Relaxed structures from a DFT study of a Si dangling bond (backed by three Si) near the interface of HfO2 on Si(001)

They can include metastable forms and reference structures, such as a clean host or a free molecule. Learned potentials proposed many of the starting structures, and made any amorphous part.

A reaction's end (H5Hf39O90Si104, charge +1), relaxed in HSE06:
238
Lattice="10.8885 0 0 0 10.8885 0 -0.3885 -0.5417 31.6355" pbc="T T T"
O 6.633 9.712 0.111
O 1.447 9.429 0.162
O 1.231 4.175 0.322
Si 7.714 8.468 0.424
Si 0.229 10.502 0.4
Si 2.431 3.081 0.567
Si 0.052 5.258 0.636
Si 5.532 10.854 0.554
Si 2.508 8.308 0.703
Si 5.865 5.036 0.789
Si 7.493 3.355 1.353
Si 1.277 1.342 1.711
Si 9.43 9.498 1.737
Si 4.019 4.117 1.942
Si 6.746 6.878 1.911
Si 4.029 9.598 1.908
Si 1.235 6.812 1.955
Si 6.678 1.344 2.064
Si 9.491 4.144 2.098
Si 8.167 -0.026 3.23
Si 2.615 0.063 3.206
Si 10.843 2.625 3.241
Si 10.722 8.179 3.231
Si 2.652 5.483 3.279
Si 5.345 8.191 3.264
Si 5.28 2.743 3.363
Si 8.083 5.568 3.357
Si 9.455 1.342 4.628
Si 1.295 4.058 4.583
Si 6.689 4.136 4.645
Si 3.974 6.849 4.639
Si 6.748 9.535 4.587
Si 1.233 9.56 4.556
Si 3.94 1.342 4.674
Si 9.47 6.86 4.708
Si 8.066 2.724 5.946
Si 2.581 8.197 5.947
Si 5.362 -0.016 5.954
Si 10.788 -0.011 5.983
Si 2.611 2.734 6.004
Si -0.062 5.423 5.962
Si 5.317 5.476 6
Si 8.059 8.197 6.003
Si 1.241 1.363 7.33
Si 6.697 1.364 7.32
Si 9.429 4.082 7.299
Si 1.262 6.806 7.334
Si 6.695 6.829 7.335
Si 3.971 9.527 7.299
Si 3.97 4.094 7.358
Si 9.419 9.539 7.36
Si 2.613 -0.003 8.647
Si 8.066 5.448 8.641
Si 8.041 0.003 8.702
Si 5.332 2.712 8.69
Si 10.765 2.724 8.67
Si 2.605 5.447 8.714
Si 10.765 8.149 8.691
Si 5.306 8.165 8.672
Si 3.937 1.344 10.029
Si 9.411 1.377 10.033
Si 6.712 4.104 10
Si 9.401 6.776 10.043
Si 1.263 9.524 10.006
Si 6.646 9.519 10.041
Si 1.224 4.068 10.053
Si 3.982 6.802 10.058
Si -0.091 0.008 11.346
Si 5.264 -0.02 11.396
Si 2.579 2.69 11.403
Si 8.06 2.765 11.362
Si -0.131 5.423 11.419
Si 5.344 5.412 11.387
Si 7.98 8.102 11.369
Si 2.6 8.167 11.379
Si 6.614 1.444 12.631
Si 9.387 9.509 12.584
Si 3.97 4.046 12.725
Si 1.275 6.783 12.73
Si 1.226 1.337 12.797
Si 9.399 4.072 12.804
Si 6.657 6.742 12.811
Si 3.913 9.499 12.797
Si 8.01 0.049 13.8
Si 10.711 8.155 13.949
Si 5.294 2.703 14.129
Si 2.671 5.417 14.091
Si 5.24 8.086 14.138
Si 2.564 -0.023 14.191
Si -0.101 2.731 14.168
Si 8.018 5.375 14.203
Si 6.697 9.6 15.138
Si 9.257 1.323 15.288
Si 9.487 6.775 15.396
Si 1.137 9.421 15.416
Si 1.332 4.098 15.506
Si 3.98 1.312 15.553
Si 6.613 4.026 15.598
Si 3.941 6.724 15.627
Si 8.117 8.339 16.413
Si 10.332 10.593 16.533
Si 1.997 7.615 16.635
Si 5.559 -0.015 16.733
Si 0.349 5.869 16.696
Si 7.692 2.287 16.767
Si 2.923 2.963 16.88
Si 5.152 5.198 17.087
O 9.184 9.481 17.177
O 6.646 1.103 17.302
O 6.98 7.656 17.308
O 4.039 4.018 17.555
O 4.997 9.896 17.944
O 10.582 0.419 17.995
H 8.389 2.821 17.96
H 2.178 8.048 18.036
O -0.026 5.414 18.198
O 2.362 2.32 18.276
O 5.74 5.751 18.513
Hf 5.965 7.986 19.011
Hf 9.217 10.214 19.271
Hf 0.982 1.381 19.425
O 7.706 8.965 19.395
O 3.891 7.868 19.549
O 1.654 10.279 19.507
Hf 3.656 9.974 19.674
O 10.56 2.82 19.76
O 8.56 6.134 19.83
O 8.065 0.866 19.864
O 4.303 1.036 19.937
Hf 10.092 4.838 19.925
O 5.944 2.991 20.011
Hf 3.919 3.147 20.175
O 10.096 8.728 20.268
Hf 6.803 4.938 20.419
O 2.458 4.537 20.468
O 8.48 3.756 20.607
O 5.462 9.7 20.594
O 10.473 0.361 20.744
Hf 6.224 0.867 20.748
O 6.501 7.114 20.727
O 2.067 1.954 21.04
O 4.788 5.036 21.025
Hf 3.305 6.585 21.099
Hf 8.371 7.824 21.139
Hf 9.184 1.993 21.335
Hf 0.828 9.55 21.432
O 0.313 5.25 21.512
O 1.485 7.618 21.553
O 2.912 10.053 21.601
O 7.573 9.876 21.878
O 7.287 1.919 22.15
O 4.028 2.853 22.216
Hf 1.627 3.781 22.25
O 4.382 7.64 22.29
O 9.101 6.322 22.397
O -0.254 2.796 22.528
O 6.867 4.92 22.469
O 5.224 0.444 22.62
Hf 3.182 0.854 22.692
Hf 5.668 9.067 22.711
O 10.133 8.701 22.805
O 3.01 5.405 22.906
Hf 0.12 6.734 22.967
O 1.022 -0.308 23.247
Hf 4.991 4.497 23.194
O 7.386 7.943 23.233
O 9.197 0.735 23.36
O 2.004 2.216 23.639
Hf 8.584 9.729 23.679
Hf 0.175 1.445 24.045
Hf 6.74 1.471 24.047
O 0.829 5.012 24.027
Hf 7.789 5.99 23.988
O 1.593 7.679 24.321
O 3.266 -0.291 24.442
O 5.988 3.237 24.393
O 6.62 10.337 24.434
O 5.684 5.965 24.488
O 4.942 8.532 24.718
O 9.89 6.622 24.814
Hf 2.581 5.942 24.909
O 3.629 4.193 25.054
O 8.508 4.394 25.172
Hf 1.603 9.55 25.176
O 5.077 1.32 25.541
O 0.198 2.82 25.505
O 7.971 1.493 25.711
Hf 10.466 4.76 25.726
O 8.813 9.568 25.67
O 0.695 0.373 25.759
Hf 4.781 10.241 25.802
O 7.6 6.983 25.85
Hf 5.625 7.21 26.087
Hf 4.328 2.957 26.384
O 1.366 5.576 26.502
O 3.617 6.737 26.494
Hf 9.371 7.731 26.534
O 0.291 8.698 26.691
O 3.04 9.373 26.67
Hf 7.735 3.274 26.785
O 5.874 4.182 26.883
O 6.174 9.157 27.017
Hf 7.973 -0.138 27.231
Hf 0.432 1.789 27.314
O 2.447 2.661 27.32
O 9.717 3.344 27.319
O 9.866 5.947 27.487
O 9.779 0.447 27.841
O 4.403 0.288 27.877
O 7.034 1.692 27.926
Hf 2.231 6.547 28.073
O 6.01 6.727 28.153
O 8.851 8.852 28.189
O 1.39 0.15 28.502
Hf 3.03 9.822 28.597
O 4.662 2.925 28.716
O 7.773 4.282 28.715
Hf -0.142 9.679 28.662
O 3.608 5.258 28.771
Hf 5.785 4.849 28.863
O 1.609 8.352 28.913
Hf 10.018 4.564 28.991
O 6.94 -0.431 29.101
O 0.462 2.906 29.069
Hf 6.393 8.5 29.143
Hf 5.568 1.119 29.187
Hf 2.439 3.551 29.151
O 1.126 5.276 29.163
O 4.457 8.7 29.417
H 7.6 2.46 30.358
O 7.485 7.442 30.53
O 10.231 10.202 30.524
O 2.734 2.403 30.748
H 7.625 1.819 30.766
O 5.522 4.663 30.828
O 4.76 0.302 30.882
O 9.764 5.056 30.916
H 2.767 7.076 31.191
